Relaxed point defects in La4CoSn8 (Pmm2)

Each is one defect in a periodic cell, named by the atoms that it adds and removes. Nearby atoms may have rearranged, and its site needn't be the most stable one. Unless it was free, the lattice is the bulk crystal's, which may come from another functional.

One La vacancy (Co6La23Sn48), relaxed in r2SCAN:
77
Lattice="4.482 -9.1158 0 -4.482 -18.2316 0 0 0 -18.035" pbc="T T T"
Sn -2.243 -20.51 -17.18
Sn -2.24 -15.952 -17.196
Sn 2.239 -15.952 -17.196
Sn -2.243 -11.398 -17.185
Sn 2.24 -11.391 -17.187
Sn 2.236 -6.836 -17.196
Sn -0.002 -25.067 -15.321
Sn -0.003 -20.51 -15.293
Sn -0.012 -15.95 -15.292
Sn -0.002 -11.393 -15.297
Sn 0.009 -6.835 -15.292
Sn -0.001 -2.277 -15.294
La -2.235 -22.788 -14.37
La -2.25 -18.23 -14.371
La 2.241 -18.227 -14.381
La -2.252 -13.67 -14.369
La 2.238 -13.675 -14.38
La 2.249 -9.117 -14.37
Sn -2.192 -15.952 -11.861
Sn 2.19 -6.837 -11.863
Sn -2.245 -20.51 -11.832
Sn 2.239 -15.952 -11.847
Sn -2.246 -11.416 -11.823
Sn 2.246 -11.371 -11.821
Sn 0.004 -18.231 -11.683
Sn 0 -13.666 -11.681
Sn -0.005 -9.127 -11.68
Sn -0.004 -4.559 -11.682
Sn -0.001 -27.289 -11.551
Sn 0 -22.862 -11.529
La 0.066 -15.948 -9.159
La -0.002 -11.396 -9.161
La -0.068 -6.844 -9.16
La -0.038 -20.471 -9.146
La 0.035 -2.317 -9.146
Sn -2.343 -13.83 -8.391
Sn 2.338 -8.966 -8.387
Sn -2.325 -18.066 -8.34
Sn 2.323 -4.728 -8.345
Sn 2.24 -13.657 -8.221
Sn -2.242 -9.134 -8.22
Sn 0.007 -22.748 -6.459
Sn -0.056 -13.678 -6.452
Sn 0.054 -9.123 -6.451
Sn -0.01 -0.051 -6.454
Sn -0.043 -18.233 -6.431
Sn 0.04 -4.566 -6.433
La -2.242 -20.518 -5.398
La -2.277 -15.951 -5.387
La 2.24 -15.959 -5.378
La -2.246 -11.381 -5.382
La 2.243 -11.422 -5.38
La 2.275 -6.849 -5.387
Co -0.004 -27.31 -3.891
Co -0.001 -22.814 -3.892
Co 0.003 -18.226 -3.868
Co -0.002 -13.667 -3.883
Co -0.003 -9.11 -3.883
Co -0.008 -4.552 -3.869
Sn -2.241 -22.783 -2.67
Sn -0.005 -20.517 -2.656
Sn -2.245 -18.235 -2.67
Sn -2.244 -13.666 -2.669
Sn 2.233 -13.678 -2.662
Sn -2.238 -9.11 -2.662
Sn 2.239 -9.12 -2.669
Sn 0.002 -2.265 -2.655
Sn -0.002 -25.063 -2.621
Sn -0.01 -15.948 -2.649
Sn -0.002 -11.39 -2.649
Sn 0.006 -6.833 -2.648
La -0.001 -22.786 -0.134
La -0.003 -18.234 -0.134
La -0.005 -13.671 -0.134
La 0.001 -9.116 -0.134
La 4.479 -9.117 -0.135
La 0 -4.554 -0.135

One Co vacancy (Co5La24Sn48, net moment 1.1 μB), relaxed in r2SCAN:
77
Lattice="4.482 -9.1158 0 -4.482 -18.2316 0 0 0 -18.035" pbc="T T T"
Sn -2.237 -20.511 -17.173
Sn -2.236 -15.957 -17.173
Sn 2.24 -15.956 -17.179
Sn -2.24 -11.392 -17.179
Sn 2.236 -11.39 -17.173
Sn 2.237 -6.836 -17.173
Sn 0 -25.069 -15.284
Sn 0 -20.513 -15.283
Sn 0 -15.954 -15.284
Sn 0 -11.394 -15.284
Sn 0 -6.835 -15.283
Sn 0 -2.278 -15.284
La -2.24 -18.232 -14.354
La -2.239 -13.672 -14.361
La 2.239 -13.675 -14.361
La -2.241 -9.116 -14.368
La 2.24 -9.116 -14.354
La 2.241 -4.558 -14.359
Sn -2.247 -20.514 -11.802
Sn 2.243 -15.957 -11.801
Sn -2.251 -15.947 -11.803
Sn -2.243 -11.39 -11.801
Sn 2.251 -11.401 -11.803
Sn 2.247 -6.834 -11.802
Sn 0.002 -22.79 -11.661
Sn 0.001 -18.234 -11.671
Sn 0 -13.674 -11.667
Sn -0.001 -9.113 -11.671
Sn -0.002 -4.557 -11.661
Sn 0 0 -11.665
La 0.002 -25.076 -9.113
La -0.008 -20.496 -9.118
La -0.009 -15.964 -9.12
La 0.009 -11.383 -9.12
La 0.008 -6.851 -9.118
La -0.002 -2.271 -9.113
Sn -2.274 -18.232 -8.179
Sn -2.242 -13.668 -8.248
Sn 2.242 -13.679 -8.248
Sn -2.241 -9.116 -8.213
Sn 2.274 -9.115 -8.179
Sn 2.241 -4.558 -8.229
Sn 0.011 -22.768 -6.375
Sn -0.001 -18.236 -6.364
Sn 0 -13.674 -6.39
Sn 0.001 -9.112 -6.364
Sn -0.011 -4.58 -6.375
Sn 0 0 -6.227
La -2.224 -20.546 -5.339
La 2.235 -15.958 -5.317
La -2.219 -15.915 -5.335
La -2.235 -11.39 -5.317
La 2.219 -11.433 -5.335
La 2.224 -6.802 -5.339
Co -0.004 -22.853 -3.802
Co -0.082 -18.249 -3.804
Co 0 -13.674 -3.814
Co 0.082 -9.099 -3.804
Co 0.004 -4.495 -3.802
Sn -2.376 -18.236 -2.727
Sn -2.241 -9.116 -2.653
Sn 2.376 -9.112 -2.727
Sn -0.002 -25.15 -2.619
Sn -0.004 -20.529 -2.598
Sn 0.001 -15.961 -2.587
Sn -2.242 -13.665 -2.599
Sn 2.242 -13.682 -2.599
Sn -0.001 -11.387 -2.587
Sn 0.004 -6.819 -2.598
Sn 2.241 -4.558 -2.598
Sn 0.002 -2.198 -2.619
La 0.001 -22.793 -0.087
La 0.003 -18.237 -0.117
La 0 -13.674 -0.09
La -0.003 -9.11 -0.117
La -0.001 -4.554 -0.087
La 0 0 -0.087

One Sn vacancy (Co6La24Sn47, net moment 0.1 μB), relaxed in r2SCAN:
77
Lattice="4.482 -9.1158 0 -4.482 -18.2316 0 0 0 -18.035" pbc="T T T"
Sn -2.202 -20.485 -17.225
Sn -2.245 -11.386 -17.172
Sn 2.184 -11.375 -17.228
Sn -2.257 -15.966 -17.119
Sn 2.228 -15.917 -17.135
Sn 2.234 -6.835 -17.101
Sn -0.03 -2.242 -15.456
Sn -0.014 -20.485 -15.266
Sn -0.004 -11.357 -15.284
Sn -0.016 -25.084 -15.203
Sn -0.009 -15.929 -15.237
Sn -0.029 -6.789 -15.234
La 2.229 -18.212 -14.375
La -2.235 -13.656 -14.375
La 2.221 -4.516 -14.358
La -2.231 -18.225 -14.299
La 2.207 -13.638 -14.291
La 2.165 -9.067 -14.301
Sn -0.27 -2.06 -12.521
Sn -1.932 -20.526 -11.757
Sn -2.15 -15.881 -11.801
Sn 2.227 -15.93 -11.818
Sn -2.301 -11.372 -11.836
Sn 2.212 -6.734 -11.806
Sn 0.038 -22.838 -11.661
Sn -0.153 -13.77 -11.663
Sn 0.003 -18.214 -11.646
Sn -0.184 -8.969 -11.649
Sn 0.002 -4.82 -11.603
La 0.011 -25.085 -9.169
La -0.019 -11.397 -9.204
La 0.019 -20.517 -9.081
La 0.011 -15.959 -9.111
La 0.023 -6.856 -9.064
La 0.09 -2.341 -9.102
Sn -2.199 -22.816 -8.207
Sn -2.236 -18.246 -8.2
Sn -2.227 -13.682 -8.244
Sn 2.254 -13.657 -8.231
Sn 2.289 -9.172 -8.214
Sn -2.221 -9.134 -8.227
Sn 0.027 -22.815 -6.357
Sn -4.461 -18.264 -6.351
Sn 0.025 -18.224 -6.362
Sn 0.009 -13.656 -6.38
Sn 0.011 -9.16 -6.382
Sn 0.02 -4.549 -6.37
La -2.201 -20.522 -5.299
La -2.226 -15.958 -5.317
La 2.262 -15.939 -5.333
La -2.242 -11.408 -5.303
La 2.251 -11.406 -5.3
La 2.255 -6.864 -5.32
Co 0.006 -22.779 -3.8
Co -0.011 -18.248 -3.808
Co 0.005 -13.669 -3.816
Co 0.018 -9.118 -3.824
Co 4.48 -9.109 -3.801
Co -0.006 -4.553 -3.813
Sn 0 -25.064 -2.589
Sn 0.002 -20.511 -2.552
Sn -2.241 -18.231 -2.595
Sn 0.008 -15.952 -2.596
Sn -2.235 -13.681 -2.599
Sn 2.24 -13.673 -2.593
Sn 0.006 -11.392 -2.577
Sn -2.236 -9.109 -2.627
Sn 2.241 -9.114 -2.589
Sn 0.005 -6.833 -2.594
Sn 2.243 -4.562 -2.606
Sn 0.007 -2.276 -2.594
La 0.007 -22.815 -0.074
La 0.025 -18.191 -0.089
La -0.021 -13.684 -0.087
La -0.026 -9.077 -0.093
La 4.471 -9.096 -0.086
La 0.001 -4.561 -0.089
